Relaxed surfaces of N8MgSc5V2Li (P3m1)

Miller indices refer to the conventional cell with roughly a = 3.1 Å, c = 20.5 Å. A slab's termination, or an adsorbate's site, needn't be the most stable one. Unless it was free, the lattice is the bulk crystal's, which may come from another functional.

A (0001) slab (4 Li, 4 Mg, 32 N, 20 Sc and 8 V atoms, net moment 12 μB), relaxed in r2SCAN with the first 32 atoms held:
68
Lattice="5.4842 0 0 0 6.3663 0 0 0 34.1115" pbc="T T F"
N 4.541 1.593 12.807
N 1.799 3.184 12.809
N 4.541 4.773 12.809
N 1.799 6.365 12.807
Sc 5.456 0.002 14.133
Sc 2.713 1.59 14.133
Sc 5.456 3.184 14.132
Sc 2.714 4.774 14.132
N 3.628 0 15.405
N 0.886 1.591 15.405
N 3.628 3.183 15.406
N 0.886 4.775 15.406
Sc 1.801 0 16.731
Sc 4.543 1.592 16.731
Sc 1.801 3.183 16.731
Sc 4.543 4.775 16.731
N 5.457 0 18.006
N 2.715 1.592 18.006
N 5.457 3.183 18.005
N 2.715 4.775 18.005
Sc 3.63 0 19.33
Sc 0.888 1.591 19.33
Sc 3.63 3.183 19.33
Sc 0.888 4.775 19.33
N 1.802 0 20.606
N 4.544 1.592 20.606
N 1.802 3.183 20.605
N 4.544 4.775 20.605
Sc 5.459 0 21.933
Sc 2.717 1.592 21.933
Sc 5.458 3.183 21.929
Sc 2.716 4.775 21.929
Li 5.359 3.069 7.003
Li 2.616 4.889 7.003
Li 2.67 1.623 7.228
Li 5.412 6.335 7.228
N 3.551 3.309 7.904
N 0.809 4.649 7.904
N 0.832 1.638 7.992
N 3.574 6.32 7.992
V 1.507 3.401 8.951
V 4.249 4.557 8.951
V 1.925 0.121 9.144
V 4.668 1.471 9.144
N 5.422 3.203 10.201
N 2.68 4.755 10.201
N 5.472 0.058 10.252
N 2.73 1.534 10.252
Sc 3.612 3.152 11.506
Sc 0.87 4.806 11.506
Sc 0.901 1.609 11.571
Sc 3.643 6.348 11.571
N 3.634 0 23.208
N 0.892 1.591 23.208
N 3.629 3.184 23.201
N 0.887 4.774 23.201
Mg 1.8 3.191 24.231
Mg 4.542 4.767 24.231
Mg 4.546 1.603 24.285
Mg 1.804 6.355 24.285
N 0.082 0.039 26.102
N 2.824 1.553 26.102
N 5.417 3.118 26.065
N 2.675 4.84 26.065
V 0.989 1.634 26.62
V 3.732 6.324 26.62
V 3.587 3.255 26.66
V 0.845 4.703 26.66

A (0001) slab (4 Li, 4 Mg, 32 N, 20 Sc and 8 V atoms, net moment 5.7 μB), relaxed in r2SCAN with the first 32 atoms held:
68
Lattice="5.4842 0 0 0 6.3663 0 0 0 33.9473" pbc="T T F"
N 0.046 0.007 12.464
N 2.788 1.585 12.464
N 0.056 3.21 12.454
N 2.798 4.748 12.454
Sc 0.959 1.599 13.774
Sc 3.692 3.168 13.785
Sc 0.95 4.79 13.785
Sc 3.701 6.359 13.774
N 4.617 1.593 15.05
N 1.875 3.184 15.051
N 4.617 4.773 15.051
N 1.875 6.365 15.05
Sc 0.047 0.002 16.376
Sc 2.789 1.59 16.376
Sc 0.048 3.184 16.375
Sc 2.79 4.774 16.375
N 3.704 0 17.648
N 0.962 1.591 17.648
N 3.704 3.183 17.649
N 0.962 4.775 17.649
Sc 1.877 0 18.974
Sc 4.619 1.592 18.974
Sc 1.877 3.183 18.974
Sc 4.619 4.775 18.974
N 0.049 0 20.248
N 2.791 1.592 20.248
N 0.049 3.183 20.248
N 2.791 4.775 20.248
Sc 3.706 0 21.573
Sc 0.964 1.591 21.573
Sc 3.706 3.183 21.573
Sc 0.964 4.775 21.573
N 0.004 0.007 7.749
N 2.747 1.585 7.749
N 5.48 3.188 7.755
N 2.738 4.77 7.755
V 0.907 1.593 8.063
V 3.649 3.179 8.052
V 0.906 4.779 8.052
V 3.649 6.365 8.063
Li 0.003 0.004 9.699
Li 2.745 1.588 9.699
Li 0.001 3.187 9.703
Li 2.743 4.771 9.703
N 0.91 1.596 10.113
N 3.641 3.165 10.113
N 0.899 4.793 10.113
N 3.652 6.362 10.113
V 1.848 0.027 11.357
V 4.591 1.565 11.357
V 1.862 3.216 11.367
V 4.604 4.742 11.367
N 1.878 0 22.876
N 4.621 1.591 22.876
N 1.878 3.183 22.876
N 4.62 4.775 22.876
Sc 0.05 0 24.169
Sc 2.793 1.592 24.169
Sc 0.05 3.183 24.169
Sc 2.792 4.775 24.169
N 0.966 1.594 25.486
N 3.708 3.181 25.486
N 0.966 4.777 25.486
N 3.708 6.364 25.486
Mg 1.879 0.003 26.494
Mg 4.621 1.589 26.494
Mg 1.879 3.186 26.494
Mg 4.621 4.772 26.494
